Relaxed surfaces of HfTa4C5 (I4/m)

Miller indices refer to the conventional cell with roughly a = 7.1 Å, c = 4.5 Å. A slab's termination, or an adsorbate's site, needn't be the most stable one. Unless it was free, the lattice is the bulk crystal's, which may come from another functional.

A (001) slab with O added as an adsorbate (20 C, 4 Hf, 1 O and 16 Ta atoms), relaxed in RPBE with the first 20 atoms held:
41
Lattice="7.1593 0 0 0 7.1593 0 0 0 21.7834" pbc="T T F"
C 0 0 6.188
C 2.856 1.393 6.209
C 5.766 2.856 6.209
C 1.393 4.304 6.209
C 4.304 5.766 6.209
Hf 3.58 3.58 6.264
Ta 5.013 0.712 6.407
Ta 0.712 2.146 6.407
Ta 6.447 5.013 6.407
Ta 2.146 6.447 6.407
C 3.58 3.58 8.448
C 4.992 0.713 8.474
C 0.713 2.168 8.474
C 6.446 4.992 8.474
C 2.168 6.446 8.474
Hf 0 0 8.557
Ta 2.879 1.461 8.579
Ta 5.698 2.879 8.579
Ta 1.461 4.281 8.579
Ta 4.281 5.698 8.579
Ta 4.987 0.674 10.722
Ta 0.704 2.112 10.723
Ta 6.389 5.074 10.723
Ta 2.202 6.424 10.718
C 7.158 0.002 10.835
C 2.857 1.42 10.817
C 5.758 2.864 10.815
Hf 3.607 3.621 10.753
C 1.402 4.291 10.814
C 4.295 5.757 10.809
Ta 2.877 1.43 12.895
Ta 5.725 2.864 12.892
Ta 1.428 4.29 12.886
C 0.715 2.181 13.038
Hf 7.156 7.154 13.029
C 4.977 0.74 13.064
C 3.562 3.539 13.104
C 6.454 4.958 13.062
C 2.166 6.437 13.059
Ta 4.279 5.706 13.499
O 4.303 5.718 15.248

A (001) slab (20 C, 4 Hf and 16 Ta atoms), relaxed in RPBE with the first 20 atoms held:
40
Lattice="7.1593 0 0 0 7.1593 0 0 0 21.7834" pbc="T T F"
C 0 0 6.188
C 2.856 1.393 6.209
C 5.766 2.856 6.209
C 1.393 4.304 6.209
C 4.304 5.766 6.209
Hf 3.58 3.58 6.264
Ta 5.013 0.712 6.407
Ta 0.712 2.146 6.407
Ta 6.447 5.013 6.407
Ta 2.146 6.447 6.407
C 3.58 3.58 8.448
C 4.992 0.713 8.474
C 0.713 2.168 8.474
C 6.446 4.992 8.474
C 2.168 6.446 8.474
Hf 0 0 8.557
Ta 2.879 1.461 8.579
Ta 5.698 2.879 8.579
Ta 1.461 4.281 8.579
Ta 4.281 5.698 8.579
Ta 5.041 0.7 10.7
Ta 0.7 2.117 10.7
Hf 3.58 3.58 10.724
Ta 6.459 5.042 10.7
Ta 2.119 6.459 10.7
C 0 0 10.835
C 2.867 1.413 10.809
C 5.748 2.867 10.808
C 1.412 4.292 10.809
C 4.292 5.747 10.809
Ta 2.866 1.434 12.875
Ta 5.726 2.866 12.875
Ta 1.433 4.294 12.875
Ta 4.293 5.726 12.875
Hf 0 0 13.021
C 4.973 0.723 13.076
C 0.723 2.186 13.075
C 3.579 3.58 13.098
C 6.436 4.973 13.075
C 2.187 6.436 13.076
